Relaxed structures: P2/c YTaO4(010) on Fd-3m Si(111)

2 cells of YTaO4(010) on 4 of Si(111), with [101] along [1-21]; the film is strained by −0.2% and −4.7% in the plane and +2.1% along its normal. The learned potential PET-MAD placed the film on the substrate, for up to three pairs of terminations. DFT then relaxed up to 6 Å on each side of the interface, with the rest of the substrate held and the rest of the film rigid, and the same atoms of each slab alone.

The interface (4 H, 64 O, 64 Si, 16 Ta and 16 Y atoms), relaxed in r2SCAN+rVV10:
164
Lattice="0 6.6516 0 -7.6806 0 0 0 0 60.48" pbc="T T F"
H -7.669 0.006 6.67
H -3.829 0.006 6.67
H -5.749 3.332 6.67
H -1.909 3.332 6.67
Si -7.672 0.004 8.164
Si -3.832 0.004 8.164
Si -5.752 3.33 8.164
Si -1.912 3.33 8.164
Si -5.753 1.111 8.92
Si -1.913 1.111 8.92
Si -7.673 4.437 8.92
Si -3.833 4.437 8.92
Si -5.751 1.112 11.269
Si -1.911 1.112 11.269
Si -7.671 4.438 11.269
Si -3.831 4.438 11.269
Si -7.671 2.22 12.049
Si -3.831 2.22 12.049
Si -5.751 5.546 12.049
Si -1.911 5.546 12.049
Si -3.84 2.217 14.396
Si 0 2.217 14.396
Si -5.76 5.543 14.396
Si -1.92 5.543 14.396
Si -3.84 0 15.179
Si 0 0 15.179
Si -5.76 3.326 15.179
Si -1.92 3.326 15.179
Si -3.84 0 17.531
Si 0 0 17.531
Si -5.76 3.326 17.531
Si -1.92 3.326 17.531
Si -5.76 1.109 18.315
Si -1.92 1.109 18.315
Si -3.84 4.434 18.315
Si 0 4.434 18.315
Si -5.76 1.109 20.667
Si -1.92 1.109 20.667
Si -3.84 4.434 20.667
Si 0 4.434 20.667
Si -3.84 2.217 21.451
Si 0 2.217 21.451
Si -5.76 5.543 21.451
Si -1.92 5.543 21.451
Si -3.84 2.217 23.802
Si 0 2.217 23.802
Si -5.76 5.543 23.802
Si -1.92 5.543 23.802
Si -3.84 0 24.586
Si 0 0 24.586
Si -5.76 3.326 24.586
Si -1.92 3.326 24.586
Si -3.832 0.024 26.922
Si -5.785 3.298 26.946
Si -1.89 3.317 26.937
Si -7.659 6.649 26.958
Si -3.841 4.435 27.561
Si -1.904 1.107 27.739
Si -5.739 1.088 27.795
Si -7.676 4.447 27.775
Si -3.872 4.492 29.84
Si -1.894 1.117 30.114
Si -5.676 0.994 30.192
Si -7.606 4.492 30.156
Si -3.813 2.36 30.728
Si -7.601 2.22 30.798
Si -2.027 5.525 30.829
Si -5.582 5.422 31.13
O -3.777 2.667 32.412
O -2.62 5.53 32.43
O -7.589 2.36 32.524
O -0.057 6.371 32.624
Y -3.678 0.692 33.5
Y -7.577 4.384 33.511
Ta -3.768 4.316 33.651
Ta -7.566 0.963 33.928
O -5.695 0.928 34.492
O -5.607 4.23 34.491
O -1.883 4.212 34.495
O -1.74 0.957 34.556
O -7.657 2.596 35.248
O -3.665 2.715 35.215
O -3.775 5.79 35.263
O -7.468 6.017 35.277
Ta -1.861 2.64 35.937
Ta -5.594 5.908 35.95
Y -5.623 2.619 36.335
Y -1.81 5.929 36.39
O -5.254 0.603 37.171
O -2.223 1.285 37.183
O -1.437 3.934 37.212
O -6.012 4.607 37.196
O -7.201 2.274 38.111
O -4.092 2.94 38.112
O -3.361 5.599 38.111
O -0.252 6.266 38.112
Y -3.728 0.944 38.968
Y -7.568 4.27 38.968
Ta -7.568 0.945 39.362
Ta -3.727 4.271 39.362
O -5.736 0.895 40.082
O -1.72 0.995 40.085
O -1.895 4.221 40.082
O -5.561 4.321 40.085
O -7.654 2.559 40.788
O -3.64 2.658 40.791
O -3.814 5.885 40.788
O -7.481 5.984 40.791
Ta -1.806 2.607 41.51
Ta -5.646 5.932 41.51
Y -5.649 2.607 41.904
Y -1.808 5.933 41.904
O -5.279 0.612 42.759
O -2.17 1.279 42.763
O -1.438 3.938 42.759
O -6.011 4.605 42.763
O -7.201 2.274 43.659
O -4.092 2.94 43.66
O -3.361 5.599 43.659
O -0.252 6.266 43.66
Y -3.728 0.944 44.516
Y -7.568 4.27 44.516
Ta -7.568 0.945 44.91
Ta -3.727 4.271 44.91
O -5.736 0.895 45.63
O -1.72 0.995 45.633
O -1.895 4.221 45.63
O -5.561 4.321 45.633
O -7.654 2.559 46.336
O -3.64 2.658 46.339
O -3.814 5.885 46.336
O -7.481 5.984 46.339
Ta -1.806 2.607 47.058
Ta -5.646 5.932 47.058
Y -5.649 2.607 47.453
Y -1.808 5.933 47.453
O -5.279 0.612 48.307
O -2.17 1.279 48.311
O -1.438 3.938 48.307
O -6.011 4.605 48.311
O -7.199 2.278 49.227
O -4.094 2.936 49.226
O -3.359 5.604 49.227
O -0.254 6.262 49.226
Y -3.729 0.945 50.074
Y -7.569 4.271 50.074
Ta -7.57 0.945 50.457
Ta -3.73 4.271 50.457
O -5.742 0.893 51.146
O -1.718 0.997 51.149
O -1.902 4.219 51.146
O -5.559 4.323 51.149
O -7.656 2.597 51.958
O -3.641 2.618 51.957
O -7.481 5.944 51.957
O -3.816 5.923 51.958
Ta -1.808 2.608 52.704
Ta -5.648 5.933 52.704
Y -5.649 2.608 52.884
Y -1.809 5.934 52.884
O -5.605 0.691 53.876
O -1.849 1.199 53.878
O -1.764 4.017 53.876
O -5.689 4.525 53.878

The strained slab of P2/c YTaO4(010) alone (64 O, 16 Ta and 16 Y atoms), relaxed in r2SCAN+rVV10:
96
Lattice="0 6.6516 0 -7.6806 0 0 0 0 34.56" pbc="T T F"
O -7.491 2.335 6.622
O -3.711 2.836 6.622
O -3.65 5.66 6.622
O -7.551 6.163 6.622
Y -3.681 0.922 7.602
Y -7.522 4.249 7.602
Ta -7.521 0.923 7.788
Ta -3.681 4.248 7.788
O -5.683 0.912 8.534
O -1.679 0.934 8.534
O -1.843 4.237 8.534
O -5.519 4.26 8.534
O -7.609 2.533 9.343
O -3.594 2.637 9.343
O -3.769 5.859 9.343
O -7.434 5.963 9.343
Ta -1.761 2.585 10.028
Ta -5.601 5.911 10.028
Y -5.601 2.585 10.413
Y -1.761 5.911 10.413
O -5.238 0.594 11.262
O -2.123 1.251 11.262
O -1.397 3.919 11.262
O -5.964 4.577 11.262
O -7.155 2.252 12.18
O -4.046 2.918 12.181
O -3.315 5.578 12.18
O -0.206 6.244 12.181
Y -3.682 0.922 13.037
Y -7.522 4.248 13.037
Ta -7.522 0.923 13.431
Ta -3.681 4.249 13.431
O -5.69 0.873 14.151
O -1.674 0.973 14.154
O -1.849 4.199 14.151
O -5.514 4.299 14.154
O -7.608 2.537 14.857
O -3.594 2.636 14.86
O -3.768 5.863 14.857
O -7.435 5.962 14.86
Ta -1.76 2.585 15.579
Ta -5.6 5.911 15.579
Y -5.603 2.585 15.973
Y -1.762 5.911 15.973
O -5.233 0.59 16.828
O -2.124 1.257 16.832
O -1.392 3.916 16.828
O -5.965 4.583 16.832
O -7.155 2.252 17.728
O -4.046 2.918 17.729
O -3.315 5.578 17.728
O -0.206 6.244 17.729
Y -3.682 0.922 18.586
Y -7.522 4.248 18.586
Ta -7.522 0.923 18.98
Ta -3.681 4.249 18.98
O -5.69 0.873 19.699
O -1.674 0.973 19.702
O -1.849 4.199 19.699
O -5.514 4.299 19.702
O -7.608 2.537 20.405
O -3.594 2.636 20.409
O -3.768 5.863 20.405
O -7.435 5.962 20.409
Ta -1.76 2.585 21.128
Ta -5.6 5.911 21.128
Y -5.603 2.585 21.522
Y -1.762 5.911 21.522
O -5.233 0.59 22.376
O -2.124 1.257 22.38
O -1.392 3.916 22.376
O -5.965 4.583 22.38
O -7.153 2.256 23.296
O -4.048 2.914 23.295
O -3.313 5.582 23.296
O -0.208 6.24 23.295
Y -3.683 0.923 24.143
Y -7.523 4.249 24.143
Ta -7.524 0.923 24.526
Ta -3.684 4.249 24.526
O -5.696 0.871 25.215
O -1.673 0.975 25.218
O -1.856 4.197 25.215
O -5.513 4.301 25.218
O -7.61 2.575 26.027
O -3.595 2.596 26.026
O -7.435 5.922 26.026
O -3.77 5.901 26.027
Ta -1.762 2.586 26.773
Ta -5.602 5.911 26.773
Y -5.603 2.586 26.953
Y -1.763 5.912 26.953
O -5.559 0.669 27.945
O -1.803 1.177 27.947
O -1.718 3.995 27.945
O -5.643 4.503 27.947
